Relaxed structures: Fd-3m TiW(111) [bcc (111)] on P4/nmm LaCuOSe(100)

4 cells of TiW(111) on 2 of LaCuOSe(100), with [1-21] along [010]; the film is strained by +4.1% and −2.5% in the plane and −0.7% along its normal. The learned potential PET-MAD placed the film on the substrate, for up to three pairs of terminations. DFT then relaxed up to 6 Å on each side of the interface, with the rest of the substrate held and the rest of the film rigid, and the same atoms of each slab alone.

The interface (18 Cu, 18 La, 18 O, 18 Se, 32 Ti and 32 W atoms), relaxed in r2SCAN+rVV10:
136
Lattice="8.0851 0 0 0 8.7482 0 0 0 44.8" pbc="T T F"
O 0.002 3.959 6.649
O 4.044 3.959 6.649
Se 2.026 7.376 6.585
Se 6.069 7.376 6.585
La 2.023 2.94 6.828
La 6.065 2.94 6.828
Cu 0.007 8.452 7.177
Cu 4.05 8.452 7.177
La 0.001 5.516 8.515
La 4.043 5.516 8.515
O 2.022 4.322 8.614
O 6.065 4.322 8.614
Se 0.005 1.455 8.822
Se 4.048 1.455 8.822
Cu 2.028 8.581 8.772
Cu 6.071 8.581 8.772
La 2.022 3.161 10.743
La 6.065 3.161 10.743
O 0.001 4.395 10.664
O 4.043 4.395 10.664
Se 2.024 7.193 10.746
Se 6.067 7.193 10.746
Cu 0.005 8.653 10.765
Cu 4.048 8.653 10.765
Cu 2.021 0 12.727
Cu 6.064 0 12.727
Se 0 1.47 12.727
Se 4.043 1.47 12.727
O 2.021 4.374 12.727
O 6.064 4.374 12.727
La 0 5.61 12.727
La 4.043 5.61 12.727
Cu 0 0 14.748
Cu 4.043 0 14.748
La 2.021 3.139 14.748
La 6.064 3.139 14.748
O 0 4.374 14.748
O 4.043 4.374 14.748
Se 2.021 7.278 14.748
Se 6.064 7.278 14.748
Cu 2.021 0 16.77
Cu 6.064 0 16.77
Se 0 1.47 16.77
Se 4.043 1.47 16.77
O 2.021 4.374 16.77
O 6.064 4.374 16.77
La 0 5.61 16.77
La 4.043 5.61 16.77
Cu 0.036 8.729 18.737
Cu 3.945 0.024 18.787
La 1.996 3.132 18.799
La 6.063 3.168 18.776
O 4.033 4.387 18.821
O 8.061 4.436 18.822
Se 2.012 7.262 18.787
Se 6.034 7.279 18.794
Cu 6.029 0.232 20.518
Se 0.035 1.433 20.724
O 1.993 4.42 20.802
O 6.026 4.568 20.803
La 4.01 5.659 20.788
La 0.002 5.758 20.786
Se 3.89 1.318 20.875
La 6.148 2.946 22.474
La 1.851 3.151 22.758
O 7.934 4.56 22.877
O 4.111 3.834 23.084
Cu 3.226 0.603 23.237
Se 6.316 7.939 23.278
Se 2.43 6.216 23.369
Cu 1.34 8.028 24.233
Cu 5.282 1.042 24.453
Ti 7.928 5.223 24.692
Ti 4.131 3.461 24.947
Ti 4.124 7.46 24.893
Ti 7.906 1.073 24.992
W 2.672 1.052 25.846
W 2.511 5.452 25.907
W 6.721 7.608 25.908
W 6.639 3.209 25.989
W 1.266 3.227 26.606
W 5.335 5.461 26.68
W 1.234 7.645 26.779
W 5.277 1.041 26.884
Ti 3.877 3.3 27.631
Ti 8.036 5.431 27.564
Ti 3.915 7.616 27.634
Ti 7.996 1.058 27.669
Ti 2.586 1.099 28.57
Ti 6.597 3.291 28.602
Ti 2.55 5.44 28.588
Ti 6.612 7.603 28.606
W 5.246 1.081 29.505
W 1.209 3.26 29.463
W 5.237 5.464 29.46
W 1.205 7.635 29.485
W 7.937 1.08 30.375
W 3.894 3.268 30.375
W 7.937 5.455 30.375
W 3.894 7.642 30.375
Ti 2.543 1.08 31.283
Ti 6.586 3.267 31.283
Ti 2.543 5.454 31.283
Ti 6.586 7.641 31.283
Ti 5.235 1.081 32.195
Ti 1.192 3.268 32.195
Ti 5.235 5.455 32.195
Ti 1.192 7.642 32.195
W 7.927 1.08 33.104
W 3.885 3.267 33.104
W 7.927 5.454 33.104
W 3.885 7.641 33.104
W 2.541 1.08 34.005
W 6.584 3.267 34.005
W 2.541 5.454 34.005
W 6.584 7.641 34.005
Ti 5.235 1.081 34.893
Ti 1.192 3.268 34.893
Ti 5.235 5.455 34.893
Ti 1.192 7.642 34.893
Ti 7.911 1.082 35.832
Ti 3.868 3.269 35.832
Ti 7.911 5.456 35.832
Ti 3.868 7.643 35.832
W 2.515 1.078 36.8
W 6.558 3.265 36.8
W 2.515 5.452 36.8
W 6.558 7.639 36.8
W 5.192 1.075 37.483
W 1.15 3.262 37.483
W 5.192 5.449 37.483
W 1.15 7.636 37.483
Ti 7.863 1.08 38.47
Ti 3.82 3.267 38.47
Ti 7.863 5.454 38.47
Ti 3.82 7.641 38.47

The strained slab of Fd-3m TiW(111) [bcc (111)] alone (32 Ti and 32 W atoms), relaxed in r2SCAN+rVV10:
64
Lattice="8.0851 0 0 0 8.7482 0 0 0 26.88" pbc="T T F"
Ti 7.892 1.483 6.733
Ti 3.833 3.673 6.734
Ti 7.875 5.852 6.734
Ti 3.848 8.04 6.733
W 2.449 1.479 7.721
W 6.489 3.666 7.72
W 2.447 5.855 7.72
W 6.491 8.042 7.721
W 5.12 1.48 8.399
W 1.077 3.667 8.399
W 5.12 5.854 8.398
W 1.077 8.041 8.399
Ti 7.807 1.479 9.333
Ti 3.762 3.667 9.333
Ti 7.805 5.854 9.333
Ti 3.764 8.041 9.333
Ti 2.391 1.479 10.267
Ti 6.433 3.667 10.266
Ti 2.391 5.853 10.266
Ti 6.434 8.04 10.267
W 5.084 1.479 11.169
W 1.042 3.667 11.168
W 5.084 5.853 11.168
W 1.042 8.041 11.169
W 7.777 1.48 12.077
W 3.734 3.667 12.077
W 7.777 5.854 12.077
W 3.734 8.041 12.077
Ti 2.383 1.48 12.985
Ti 6.426 3.667 12.985
Ti 2.383 5.854 12.985
Ti 6.426 8.041 12.985
Ti 5.074 1.48 13.898
Ti 1.032 3.667 13.898
Ti 5.074 5.855 13.898
Ti 1.032 8.042 13.898
W 7.767 1.48 14.806
W 3.725 3.667 14.806
W 7.767 5.854 14.806
W 3.725 8.041 14.806
W 2.381 1.48 15.707
W 6.424 3.667 15.707
W 2.381 5.854 15.707
W 6.424 8.041 15.707
Ti 5.075 1.48 16.595
Ti 1.032 3.667 16.595
Ti 5.075 5.854 16.595
Ti 1.032 8.041 16.595
Ti 7.75 1.481 17.534
Ti 3.708 3.669 17.534
Ti 7.75 5.856 17.534
Ti 3.708 8.043 17.534
W 2.355 1.477 18.502
W 6.397 3.664 18.502
W 2.355 5.851 18.502
W 6.397 8.038 18.502
W 5.032 1.475 19.185
W 0.99 3.662 19.185
W 5.032 5.849 19.185
W 0.99 8.036 19.185
Ti 7.702 1.48 20.172
Ti 3.66 3.667 20.172
Ti 7.702 5.854 20.172
Ti 3.66 8.041 20.172

The interface (18 Cu, 18 La, 18 O, 18 Se, 32 Ti and 32 W atoms), relaxed in r2SCAN+rVV10:
136
Lattice="8.0851 0 0 0 8.7482 0 0 0 44.8" pbc="T T F"
Se 2.026 7.376 6.739
Se 6.069 7.376 6.739
O 0.002 3.959 6.803
O 4.044 3.959 6.803
La 2.023 2.94 6.982
La 6.065 2.94 6.982
Cu 0.007 8.452 7.332
Cu 4.05 8.452 7.332
La 0.001 5.516 8.669
La 4.043 5.516 8.669
O 2.022 4.322 8.769
O 6.065 4.322 8.769
Cu 2.028 8.581 8.926
Cu 6.071 8.581 8.926
Se 0.005 1.455 8.976
Se 4.048 1.455 8.976
O 0.001 4.395 10.818
O 4.043 4.395 10.818
La 2.022 3.161 10.898
La 6.065 3.161 10.898
Se 2.024 7.193 10.901
Se 6.067 7.193 10.901
Cu 0.005 8.653 10.92
Cu 4.048 8.653 10.92
Cu 2.021 0 12.882
Cu 6.064 0 12.882
Se 0 1.47 12.882
Se 4.043 1.47 12.882
O 2.021 4.374 12.882
O 6.064 4.374 12.882
La 0 5.61 12.882
La 4.043 5.61 12.882
Cu 0 0 14.903
Cu 4.043 0 14.903
La 2.021 3.139 14.903
La 6.064 3.139 14.903
O 0 4.374 14.903
O 4.043 4.374 14.903
Se 2.021 7.278 14.903
Se 6.064 7.278 14.903
Cu 2.021 0 16.924
Cu 6.064 0 16.924
Se 0 1.47 16.924
Se 4.043 1.47 16.924
O 2.021 4.374 16.924
O 6.064 4.374 16.924
La 0 5.61 16.924
La 4.043 5.61 16.924
La 2.024 3.148 18.942
Se 2.001 7.244 18.938
Se 6.039 7.261 18.926
Cu 0.026 8.702 18.883
Cu 3.969 8.671 18.852
La 6.067 3.143 18.973
O 4.062 4.403 19.022
O 8.065 4.412 18.959
Se 3.974 1.37 20.827
Se 0.039 1.464 20.844
La 8.028 5.769 20.834
Cu 6.109 0.025 20.861
O 1.956 4.421 20.96
O 6.144 4.397 21.095
La 4.08 5.577 21.072
La 5.919 2.631 22.85
La 1.849 3.232 22.891
Cu 7.89 0.331 22.999
Se 6.028 7.447 22.975
Cu 3.421 0.739 23.074
O 4.08 4.14 23.118
Se 1.847 6.5 23.284
O 7.772 3.519 24.021
Cu 1.656 8.588 24.391
Ti 7.716 6.529 24.891
Ti 4.325 4.529 24.984
Ti 4.348 7.921 24.954
Ti 0.452 1.924 25.151
Ti 6.882 8.724 25.563
Ti 7.024 4.072 25.747
Ti 3.152 1.719 25.796
Ti 2.551 6.235 25.776
W 5.556 6.294 26.738
W 5.628 1.941 26.769
W 1.62 4.039 26.815
W 1.505 8.445 26.892
W 4.217 4.052 27.643
W 0.193 6.25 27.614
W 4.203 8.478 27.633
W 0.168 1.902 27.694
Ti 6.877 4.123 28.548
Ti 2.866 6.266 28.52
Ti 6.898 8.427 28.481
Ti 2.888 1.896 28.555
Ti 5.529 6.289 29.416
Ti 5.565 1.89 29.466
Ti 1.51 4.096 29.455
Ti 1.504 8.446 29.484
W 0.152 1.899 30.346
W 4.195 4.086 30.346
W 0.152 6.273 30.346
W 4.195 8.46 30.346
W 2.857 1.9 31.252
W 6.9 4.087 31.252
W 2.857 6.274 31.252
W 6.9 8.461 31.252
Ti 5.548 1.899 32.16
Ti 1.506 4.087 32.16
Ti 5.548 6.274 32.16
Ti 1.506 8.461 32.16
Ti 0.155 1.9 33.073
Ti 4.197 4.087 33.073
Ti 0.155 6.274 33.073
Ti 4.197 8.461 33.073
W 2.837 1.899 33.974
W 6.88 4.086 33.974
W 2.837 6.273 33.974
W 6.88 8.46 33.974
W 5.54 1.899 34.873
W 1.497 4.086 34.873
W 5.54 6.273 34.873
W 1.497 8.46 34.873
Ti 0.146 1.9 35.758
Ti 4.189 4.087 35.758
Ti 0.146 6.274 35.758
Ti 4.189 8.461 35.758
Ti 2.835 1.899 36.834
Ti 6.878 4.086 36.834
Ti 2.835 6.273 36.834
Ti 6.878 8.46 36.834
W 5.526 1.899 37.511
W 1.483 4.086 37.511
W 5.526 6.273 37.511
W 1.483 8.46 37.511
W 0.138 1.9 38.211
W 4.181 4.087 38.211
W 0.138 6.274 38.211
W 4.181 8.461 38.211

The strained slab of Fd-3m TiW(111) [bcc (111)] alone (32 Ti and 32 W atoms), relaxed in r2SCAN+rVV10:
64
Lattice="8.0851 0 0 0 8.7482 0 0 0 26.88" pbc="T T F"
Ti 0.477 1.881 6.853
Ti 4.52 4.068 6.853
Ti 0.477 6.255 6.853
Ti 4.52 8.442 6.853
Ti 2.979 1.878 7.798
Ti 7.022 4.065 7.798
Ti 2.979 6.252 7.798
Ti 7.022 8.439 7.798
W 5.592 1.878 8.525
W 1.55 4.065 8.525
W 5.592 6.252 8.526
W 1.55 8.439 8.525
W 0.228 1.878 9.429
W 4.27 4.065 9.429
W 0.228 6.252 9.429
W 4.27 8.439 9.429
Ti 2.88 1.878 10.396
Ti 6.923 4.065 10.396
Ti 2.88 6.252 10.396
Ti 6.923 8.439 10.396
Ti 5.577 1.878 11.25
Ti 1.534 4.065 11.25
Ti 5.577 6.252 11.25
Ti 1.534 8.439 11.25
W 0.191 1.878 12.168
W 4.233 4.065 12.168
W 0.191 6.252 12.168
W 4.233 8.439 12.168
W 2.895 1.879 13.074
W 6.938 4.066 13.074
W 2.895 6.253 13.074
W 6.938 8.44 13.074
Ti 5.587 1.878 13.982
Ti 1.544 4.065 13.982
Ti 5.587 6.252 13.982
Ti 1.544 8.44 13.982
Ti 0.193 1.879 14.895
Ti 4.236 4.066 14.895
Ti 0.193 6.253 14.895
Ti 4.236 8.44 14.895
W 2.875 1.878 15.796
W 6.918 4.065 15.796
W 2.875 6.252 15.796
W 6.918 8.439 15.796
W 5.578 1.878 16.695
W 1.535 4.065 16.695
W 5.578 6.252 16.695
W 1.535 8.439 16.695
Ti 0.185 1.879 17.581
Ti 4.227 4.066 17.581
Ti 0.185 6.253 17.581
Ti 4.227 8.44 17.581
Ti 2.873 1.877 18.657
Ti 6.916 4.064 18.657
Ti 2.873 6.252 18.657
Ti 6.916 8.439 18.657
W 5.564 1.877 19.334
W 1.521 4.064 19.334
W 5.564 6.252 19.334
W 1.521 8.439 19.334
W 0.176 1.879 20.034
W 4.219 4.066 20.034
W 0.176 6.253 20.034
W 4.219 8.44 20.034

The interface (18 Cu, 18 La, 18 O, 18 Se, 32 Ti and 32 W atoms), relaxed in r2SCAN+rVV10:
136
Lattice="8.0851 0 0 0 8.7482 0 0 0 44.8" pbc="T T F"
Se 2.026 7.376 6.614
Se 6.069 7.376 6.614
O 0.002 3.959 6.678
O 4.044 3.959 6.678
La 2.023 2.94 6.857
La 6.065 2.94 6.857
Cu 0.007 8.452 7.206
Cu 4.05 8.452 7.206
La 0.001 5.516 8.544
La 4.043 5.516 8.544
O 2.022 4.322 8.643
O 6.065 4.322 8.643
Cu 2.028 8.581 8.801
Cu 6.071 8.581 8.801
Se 0.005 1.455 8.851
Se 4.048 1.455 8.851
O 0.001 4.395 10.693
O 4.043 4.395 10.693
La 2.022 3.161 10.772
La 6.065 3.161 10.772
Se 2.024 7.193 10.775
Se 6.067 7.193 10.775
Cu 0.005 8.653 10.794
Cu 4.048 8.653 10.794
Cu 2.021 0 12.756
Cu 6.064 0 12.756
Se 0 1.47 12.756
Se 4.043 1.47 12.756
O 2.021 4.374 12.756
O 6.064 4.374 12.756
La 0 5.61 12.756
La 4.043 5.61 12.756
Cu 0 0 14.777
Cu 4.043 0 14.777
La 2.021 3.139 14.777
La 6.064 3.139 14.777
O 0 4.374 14.777
O 4.043 4.374 14.777
Se 2.021 7.278 14.777
Se 6.064 7.278 14.777
Cu 2.021 0 16.799
Cu 6.064 0 16.799
Se 0 1.47 16.799
Se 4.043 1.47 16.799
O 2.021 4.374 16.799
O 6.064 4.374 16.799
La 0 5.61 16.799
La 4.043 5.61 16.799
Cu 4.081 8.699 18.725
La 2.034 3.122 18.787
La 6.05 3.133 18.817
O 0.012 4.347 18.836
O 4.026 4.39 18.829
Se 6.081 7.259 18.815
Cu 8.055 8.701 18.765
Se 2.011 7.298 18.856
Se 4.14 1.273 20.84
O 2.04 4.385 20.82
O 6.022 4.408 20.797
La 4.017 5.763 20.782
Se 8.063 1.331 20.864
La 0.038 5.56 20.861
Cu 2.039 8.694 20.978
Cu 6.039 0.114 21.842
La 2.139 2.929 22.634
La 5.762 3.258 22.789
O 3.884 4.65 22.882
O 0.022 3.985 22.979
Se 6.327 6.676 23.007
Se 1.901 7.355 23.065
Cu 7.781 1.122 23.315
Cu 5.12 8.295 24.105
W 3.811 5.586 24.708
W 8.01 3.734 24.92
W 7.973 7.88 24.864
W 3.924 1.531 25.144
W 6.637 1.398 25.63
W 6.519 5.791 25.627
W 2.596 7.974 25.567
W 2.497 3.666 25.773
Ti 1.181 1.42 26.312
Ti 5.289 3.623 26.392
Ti 1.2 5.836 26.4
Ti 5.216 7.956 26.582
Ti 7.917 7.989 27.428
Ti 3.877 1.432 27.506
Ti 7.931 3.632 27.533
Ti 3.884 5.8 27.466
W 2.504 7.977 28.336
W 6.571 1.424 28.377
W 2.499 3.633 28.407
W 6.54 5.796 28.354
W 1.154 1.412 29.227
W 5.213 3.614 29.236
W 1.151 5.813 29.226
W 5.206 7.976 29.251
Ti 3.834 1.419 30.145
Ti 7.876 3.607 30.145
Ti 3.834 5.793 30.145
Ti 7.876 7.981 30.145
Ti 6.525 1.42 31.057
Ti 2.482 3.607 31.057
Ti 6.525 5.794 31.057
Ti 2.482 7.981 31.057
W 1.133 1.419 31.966
W 5.175 3.606 31.966
W 1.133 5.793 31.966
W 5.175 7.98 31.966
W 3.837 1.42 32.873
W 7.88 3.607 32.873
W 3.837 5.794 32.873
W 7.88 7.981 32.873
Ti 6.525 1.421 33.763
Ti 2.482 3.607 33.763
Ti 6.525 5.795 33.763
Ti 2.482 7.982 33.763
Ti 1.124 1.42 34.663
Ti 5.166 3.607 34.663
Ti 1.124 5.795 34.663
Ti 5.166 7.982 34.663
W 3.792 1.421 35.62
W 7.834 3.608 35.62
W 3.792 5.795 35.62
W 7.834 7.982 35.62
W 6.497 1.418 36.559
W 2.455 3.605 36.559
W 6.497 5.792 36.559
W 2.455 7.979 36.559
Ti 1.043 1.42 37.286
Ti 5.086 3.607 37.286
Ti 1.043 5.794 37.286
Ti 5.086 7.981 37.286
Ti 3.631 1.423 38.193
Ti 7.674 3.61 38.193
Ti 3.631 5.797 38.193
Ti 7.674 7.984 38.193

The strained slab of Fd-3m TiW(111) [bcc (111)] alone (32 Ti and 32 W atoms), relaxed in r2SCAN+rVV10:
64
Lattice="8.0851 0 0 0 8.7482 0 0 0 26.88" pbc="T T F"
W 3.87 1.413 6.886
W 7.913 3.6 6.886
W 3.87 5.787 6.886
W 7.913 7.974 6.886
W 6.594 1.413 7.589
W 2.551 3.6 7.589
W 6.594 5.787 7.589
W 2.551 7.974 7.589
Ti 1.218 1.413 8.249
Ti 5.261 3.6 8.249
Ti 1.218 5.787 8.249
Ti 5.261 7.974 8.249
Ti 3.88 1.413 9.323
Ti 7.922 3.6 9.323
Ti 3.88 5.787 9.323
Ti 7.922 7.974 9.323
W 6.558 1.413 10.214
W 2.516 3.6 10.214
W 6.558 5.787 10.214
W 2.516 7.974 10.214
W 1.168 1.413 11.076
W 5.211 3.601 11.076
W 1.168 5.788 11.076
W 5.211 7.975 11.076
Ti 3.841 1.413 11.985
Ti 7.884 3.601 11.985
Ti 3.841 5.788 11.985
Ti 7.884 7.975 11.985
Ti 6.533 1.414 12.898
Ti 2.49 3.601 12.898
Ti 6.533 5.788 12.898
Ti 2.49 7.975 12.898
W 1.14 1.413 13.806
W 5.183 3.6 13.806
W 1.14 5.787 13.806
W 5.183 7.974 13.806
W 3.845 1.414 14.713
W 7.888 3.601 14.713
W 3.845 5.788 14.713
W 7.888 7.975 14.713
Ti 6.532 1.415 15.603
Ti 2.49 3.602 15.603
Ti 6.532 5.789 15.603
Ti 2.49 7.976 15.603
Ti 1.131 1.415 16.503
Ti 5.174 3.602 16.503
Ti 1.131 5.789 16.503
Ti 5.174 7.976 16.503
W 3.799 1.415 17.46
W 7.842 3.602 17.46
W 3.799 5.789 17.46
W 7.842 7.976 17.46
W 6.505 1.412 18.4
W 2.462 3.599 18.4
W 6.505 5.786 18.4
W 2.462 7.973 18.4
Ti 1.051 1.414 19.126
Ti 5.093 3.601 19.126
Ti 1.051 5.788 19.126
Ti 5.093 7.975 19.126
Ti 3.639 1.417 20.033
Ti 7.681 3.604 20.033
Ti 3.639 5.791 20.033
Ti 7.681 7.978 20.033
